Relaxed structures from a DFT study of Lu on Hf's site in HfO2 (P21/c)

They can include metastable forms and reference structures, such as a clean host or a free molecule. Learned potentials proposed many of the starting structures, and made any amorphous part.

A periodic cell (Hf47LuO96, charge -1), relaxed in HSE06:
144
Lattice="-4.2463 10.3485 -5.2284 4.2463 10.3485 5.2284 11.134 -5.1742 -5.2284" pbc="T T T"
Hf 7.779 7.543 -8.93
O 6.2 6.435 -7.957
O 6.682 3.928 -7.73
O 6.678 9.093 -7.732
O 8.516 6.88 -7.051
O 8.524 1.708 -7.049
O 3.391 6.895 -7.031
Hf 5.114 2.803 -6.761
Hf -0.015 7.978 -6.753
Hf 5.113 7.975 -6.757
Hf 7.332 0.222 -6.317
Hf 2.213 5.391 -6.312
Hf 7.343 5.388 -6.314
Hf 2.216 10.566 -6.318
Hf 7.332 10.563 -6.318
O 9.048 -0.869 -6.019
O 3.931 4.303 -6.032
O 9.04 4.281 -6.02
O -1.195 9.471 -6.022
O 3.933 9.48 -6.034
O 9.011 9.452 -6.025
O 10.852 6.466 -5.395
O 0.647 11.681 -5.351
O 10.908 -3.849 -5.331
O 5.767 1.333 -5.346
O 10.896 1.325 -5.342
O 0.654 6.52 -5.343
O 5.766 6.504 -5.345
O 5.76 11.681 -5.343
O 10.89 11.7 -5.343
O 6.243 3.841 -5.115
O 1.123 9.025 -5.111
O 6.236 9.015 -5.115
O 8.083 0.882 -4.423
O 2.955 6.043 -4.425
O 8.076 6.046 -4.427
O -2.158 11.233 -4.433
O 2.957 11.221 -4.43
O 8.073 11.23 -4.433
Hf 9.796 -0.216 -4.144
Hf 4.674 4.957 -4.144
Hf 9.814 4.975 -4.137
Hf -0.449 10.136 -4.138
Hf 4.673 10.134 -4.142
Hf 9.79 10.138 -4.147
Hf 9.796 15.309 -4.142
Hf 6.907 2.378 -3.7
Hf 12.029 2.369 -3.701
Hf 1.775 7.548 -3.699
Hf 6.901 7.546 -3.703
Lu 12.021 7.572 -3.706
Hf 1.774 12.721 -3.704
Hf 6.896 12.723 -3.7
Hf 12.027 12.724 -3.706
O 8.613 -1.714 -3.413
O 3.502 3.454 -3.419
O 8.619 3.471 -3.407
O -1.638 8.646 -3.407
O 3.498 8.627 -3.427
O 8.606 8.633 -3.419
O -1.641 13.815 -3.412
O 3.494 13.811 -3.413
O 8.613 13.81 -3.41
O 5.337 1.256 -2.733
O 10.45 1.256 -2.73
O 0.202 6.432 -2.724
O 5.326 6.423 -2.734
O 10.386 6.389 -2.669
O 0.209 11.608 -2.746
O 5.327 11.605 -2.729
O 10.45 11.635 -2.74
O 5.325 16.777 -2.719
O 5.803 -1.255 -2.494
O 0.744 3.92 -2.486
O 5.81 3.92 -2.501
O 10.951 3.905 -2.501
O 0.679 9.086 -2.5
O 5.805 9.095 -2.505
O 10.867 9.152 -2.474
O 0.685 14.261 -2.519
O 5.805 14.268 -2.497
O 2.531 1.702 -1.818
O 7.644 1.719 -1.811
O 12.772 1.701 -1.818
O 2.524 6.878 -1.821
O 7.622 6.901 -1.807
O 2.519 12.062 -1.819
O 7.643 12.06 -1.815
O 2.52 17.237 -1.815
O 12.799 6.865 -1.733
Hf -0.899 2.805 -1.527
Hf 4.238 2.8 -1.532
Hf 9.366 2.81 -1.53
Hf -0.896 7.978 -1.523
Hf 4.244 7.968 -1.533
Hf 9.362 7.971 -1.529
Hf -0.895 13.151 -1.526
Hf 4.23 13.153 -1.524
Hf 1.333 0.215 -1.086
Hf 1.34 5.386 -1.087
Hf 6.462 5.39 -1.086
Hf 11.584 5.403 -1.086
Hf 1.341 10.562 -1.077
Hf 6.461 10.562 -1.083
Hf 1.322 15.732 -1.085
O 3.061 4.295 -0.797
O 8.179 4.304 -0.798
O 13.298 4.284 -0.789
O 3.067 9.452 -0.826
O 8.172 9.474 -0.794
O 3.047 14.646 -0.796
O 4.889 6.501 -0.113
O 10.01 6.514 -0.087
O 4.894 11.682 -0.115
O 0.186 14.256 0.048
O 0.235 3.843 0.117
O 5.372 3.841 0.108
O 10.484 3.84 0.117
O 0.235 9.003 0.112
O 5.378 9.009 0.109
O 10.491 9.018 0.126
O 5.369 14.195 0.112
O 0.244 19.374 0.117
O 2.081 6.044 0.799
O 7.202 6.048 0.803
O 12.313 6.029 0.831
O 2.099 11.148 0.766
O 7.206 11.227 0.799
O 2.077 16.405 0.794
Hf 3.797 4.954 1.086
Hf 8.922 4.962 1.09
Hf 3.787 10.129 1.074
Hf 8.919 10.133 1.085
Hf 3.803 15.311 1.095
Hf 6.02 7.546 1.533
Hf 11.142 7.545 1.532
Hf 6.016 12.724 1.534
O 2.624 8.612 1.809
O 7.737 8.638 1.817
O 2.699 13.843 1.853
O 4.451 6.421 2.502
O 4.46 11.597 2.504
O 4.93 9.084 2.736
Hf 3.35 7.98 3.702

A periodic cell (Hf47LuO96, charge -1), relaxed in DD-r2SCAN (22% exact exchange):
144
Lattice="-4.2408 10.328 -5.2028 4.2408 10.328 5.2028 11.0645 -5.164 -5.2028" pbc="T T T"
Hf 7.712 7.532 -8.886
O 6.139 6.42 -7.912
O 6.632 3.922 -7.697
O 6.628 9.077 -7.698
O 8.446 1.726 -6.995
O 3.338 6.903 -6.978
O 8.439 6.887 -6.998
Hf 5.07 2.794 -6.727
Hf -0.034 7.959 -6.718
Hf 5.068 7.957 -6.722
Hf 7.275 0.218 -6.286
Hf 2.181 5.378 -6.282
Hf 7.286 5.375 -6.283
Hf 2.184 10.542 -6.286
Hf 7.274 10.54 -6.287
O 9.001 -0.845 -6.008
O 3.908 4.316 -6.02
O 8.991 4.292 -6.009
O -1.193 9.474 -6.011
O 3.909 9.482 -6.022
O 8.964 9.455 -6.014
O 10.776 6.456 -5.362
O 10.831 -3.839 -5.3
O 5.715 1.332 -5.314
O 10.82 1.325 -5.31
O 0.627 6.509 -5.311
O 5.714 6.494 -5.313
O 0.621 11.66 -5.318
O 5.708 11.661 -5.31
O 10.813 11.678 -5.311
O 6.202 3.831 -5.095
O 1.108 9.004 -5.09
O 6.196 8.995 -5.095
O 8.014 0.859 -4.382
O 2.912 6.01 -4.384
O 8.008 6.013 -4.387
O -2.176 11.19 -4.392
O 2.914 11.178 -4.388
O 8.005 11.187 -4.392
Hf 9.737 -0.212 -4.123
Hf 4.639 4.951 -4.123
Hf 9.754 4.968 -4.116
Hf -0.458 10.119 -4.117
Hf 4.639 10.117 -4.12
Hf 9.732 10.121 -4.125
Hf 9.736 15.282 -4.121
Hf 6.859 2.377 -3.681
Hf 11.956 2.368 -3.683
Hf 1.752 7.537 -3.681
Hf 6.853 7.534 -3.685
Lu 11.948 7.559 -3.688
Hf 1.752 12.699 -3.685
Hf 6.849 12.701 -3.682
Hf 11.955 12.702 -3.688
O 8.575 -1.731 -3.415
O 3.488 3.427 -3.42
O 8.58 3.444 -3.408
O -1.626 8.608 -3.409
O 3.484 8.588 -3.428
O 8.568 8.596 -3.42
O -1.63 13.767 -3.414
O 3.48 13.762 -3.413
O 8.574 13.762 -3.412
O 5.295 1.252 -2.713
O 10.383 1.252 -2.711
O 0.186 6.417 -2.705
O 5.285 6.409 -2.714
O 10.32 6.375 -2.652
O 0.193 11.583 -2.726
O 5.285 11.58 -2.709
O 10.384 11.609 -2.72
O 5.283 16.742 -2.7
O 5.772 -1.25 -2.487
O 0.737 3.917 -2.479
O 5.779 3.914 -2.493
O 10.894 3.9 -2.493
O 0.673 9.071 -2.492
O 5.775 9.079 -2.497
O 10.812 9.135 -2.467
O 0.68 14.236 -2.51
O 5.774 14.242 -2.489
O 2.497 1.72 -1.79
O 7.585 1.737 -1.783
O 12.688 1.719 -1.789
O 2.49 6.886 -1.792
O 7.565 6.907 -1.779
O 2.484 12.06 -1.789
O 7.584 12.057 -1.787
O 2.486 17.224 -1.787
O 12.711 6.877 -1.703
Hf -0.9 2.796 -1.519
Hf 4.213 2.792 -1.523
Hf 9.315 2.801 -1.521
Hf -0.895 7.959 -1.515
Hf 4.218 7.95 -1.524
Hf 9.313 7.953 -1.52
Hf -0.895 13.122 -1.517
Hf 4.205 13.124 -1.515
Hf 1.32 0.212 -1.08
Hf 1.327 5.373 -1.08
Hf 6.425 5.377 -1.081
Hf 11.521 5.389 -1.08
Hf 1.328 10.538 -1.071
Hf 6.423 10.538 -1.078
Hf 1.31 15.698 -1.08
O 3.057 4.308 -0.811
O 8.149 4.317 -0.811
O 13.244 4.297 -0.804
O 3.064 9.459 -0.841
O 8.143 9.476 -0.807
O 3.044 14.64 -0.811
O 4.857 6.491 -0.107
O 9.953 6.503 -0.082
O 4.861 11.661 -0.108
O 0.191 14.224 0.045
O 0.239 3.833 0.112
O 5.351 3.831 0.104
O 10.438 3.831 0.112
O 0.238 8.983 0.106
O 5.356 8.99 0.104
O 10.445 8.999 0.121
O 5.349 14.165 0.107
O 0.248 19.333 0.111
O 2.056 6.01 0.815
O 7.153 6.016 0.818
O 12.238 5.996 0.846
O 2.072 11.102 0.785
O 7.157 11.184 0.814
O 2.053 16.351 0.81
Hf 3.782 4.948 1.082
Hf 8.881 4.956 1.086
Hf 3.772 10.113 1.072
Hf 8.879 10.116 1.081
Hf 3.788 15.283 1.091
Hf 5.992 7.535 1.525
Hf 11.09 7.533 1.525
Hf 5.988 12.702 1.526
O 2.631 8.572 1.781
O 7.718 8.601 1.791
O 2.707 13.789 1.822
O 4.429 6.407 2.495
O 4.437 11.572 2.498
O 4.918 9.069 2.717
Hf 3.345 7.96 3.684

A periodic cell (Hf47LuO96, charge -1), relaxed in r2SCAN:
144
Lattice="-4.2421 10.3633 -5.2226 4.2421 10.3633 5.2226 11.0983 -5.1817 -5.2226" pbc="T T T"
Hf 7.742 7.553 -8.922
O 6.163 6.442 -7.945
O 6.663 3.936 -7.724
O 6.659 9.109 -7.725
O 8.478 1.732 -7.02
O 3.359 6.926 -7.003
O 8.471 6.911 -7.022
Hf 5.094 2.809 -6.751
Hf -0.022 7.991 -6.742
Hf 5.093 7.989 -6.746
Hf 7.3 0.224 -6.312
Hf 2.194 5.401 -6.307
Hf 7.311 5.398 -6.308
Hf 2.198 10.583 -6.312
Hf 7.3 10.581 -6.313
O 9.03 -0.848 -6.033
O 3.924 4.33 -6.045
O 9.02 4.308 -6.034
O -1.188 9.507 -6.036
O 3.926 9.514 -6.047
O 8.993 9.488 -6.039
O 10.806 6.48 -5.383
O 10.861 -3.852 -5.323
O 5.734 1.337 -5.336
O 10.849 1.33 -5.332
O 0.634 6.532 -5.333
O 5.732 6.517 -5.335
O 0.627 11.7 -5.34
O 5.727 11.701 -5.333
O 10.843 11.719 -5.334
O 6.228 3.844 -5.112
O 1.122 9.035 -5.107
O 6.222 9.026 -5.112
O 8.041 0.862 -4.397
O 2.928 6.031 -4.399
O 8.036 6.034 -4.402
O -2.173 11.228 -4.406
O 2.93 11.216 -4.403
O 8.033 11.225 -4.407
Hf 9.768 -0.218 -4.137
Hf 4.658 4.963 -4.137
Hf 9.785 4.98 -4.13
Hf -0.451 10.149 -4.131
Hf 4.658 10.147 -4.135
Hf 9.763 10.15 -4.139
Hf 9.767 15.33 -4.135
Hf 6.879 2.38 -3.697
Hf 11.988 2.371 -3.699
Hf 1.76 7.558 -3.696
Hf 6.874 7.555 -3.7
Lu 11.977 7.579 -3.702
Hf 1.76 12.738 -3.701
Hf 6.869 12.739 -3.698
Hf 11.987 12.74 -3.704
O 8.598 -1.737 -3.43
O 3.499 3.44 -3.434
O 8.603 3.456 -3.423
O -1.626 8.638 -3.424
O 3.495 8.619 -3.443
O 8.592 8.625 -3.435
O -1.629 13.814 -3.428
O 3.492 13.81 -3.429
O 8.597 13.809 -3.427
O 5.307 1.255 -2.726
O 10.408 1.255 -2.723
O 0.187 6.439 -2.717
O 5.298 6.431 -2.726
O 10.345 6.397 -2.665
O 0.194 11.622 -2.738
O 5.298 11.619 -2.722
O 10.409 11.648 -2.733
O 5.296 16.799 -2.712
O 5.793 -1.254 -2.494
O 0.744 3.931 -2.487
O 5.8 3.928 -2.5
O 10.927 3.914 -2.501
O 0.683 9.103 -2.499
O 5.795 9.111 -2.504
O 10.847 9.165 -2.474
O 0.689 14.284 -2.517
O 5.795 14.292 -2.497
O 2.507 1.726 -1.795
O 7.608 1.742 -1.788
O 12.722 1.725 -1.794
O 2.501 6.91 -1.797
O 7.587 6.931 -1.784
O 2.495 12.101 -1.794
O 7.606 12.098 -1.792
O 2.496 17.283 -1.791
O 12.744 6.9 -1.71
Hf -0.899 2.811 -1.524
Hf 4.227 2.806 -1.527
Hf 9.341 2.816 -1.525
Hf -0.893 7.991 -1.519
Hf 4.232 7.982 -1.528
Hf 9.339 7.985 -1.524
Hf -0.892 13.172 -1.521
Hf 4.219 13.174 -1.519
Hf 1.323 0.217 -1.086
Hf 1.33 5.396 -1.086
Hf 6.44 5.4 -1.086
Hf 11.547 5.413 -1.086
Hf 1.331 10.58 -1.076
Hf 6.438 10.579 -1.083
Hf 1.313 15.756 -1.085
O 3.063 4.322 -0.816
O 8.167 4.331 -0.816
O 13.274 4.312 -0.809
O 3.07 9.491 -0.845
O 8.161 9.508 -0.813
O 3.051 14.69 -0.817
O 4.865 6.513 -0.109
O 9.972 6.525 -0.085
O 4.869 11.702 -0.111
O 0.197 14.271 0.05
O 0.243 3.846 0.114
O 5.367 3.844 0.106
O 10.466 3.844 0.115
O 0.242 9.014 0.109
O 5.372 9.02 0.107
O 10.472 9.029 0.123
O 5.364 14.212 0.11
O 0.252 19.399 0.114
O 2.061 6.031 0.82
O 7.17 6.037 0.823
O 2.076 11.143 0.791
O 7.174 11.222 0.82
O 2.059 16.407 0.815
O 12.268 6.018 0.85
Hf 3.791 4.96 1.088
Hf 8.902 4.968 1.092
Hf 3.779 10.143 1.077
Hf 8.899 10.146 1.087
Hf 3.796 15.33 1.097
Hf 6.001 7.556 1.53
Hf 11.111 7.554 1.529
Hf 5.997 12.741 1.53
O 2.632 8.602 1.786
O 7.731 8.63 1.795
O 2.704 13.836 1.826
O 4.432 6.428 2.503
O 4.44 11.612 2.505
O 4.928 9.101 2.73
Hf 3.348 7.993 3.7
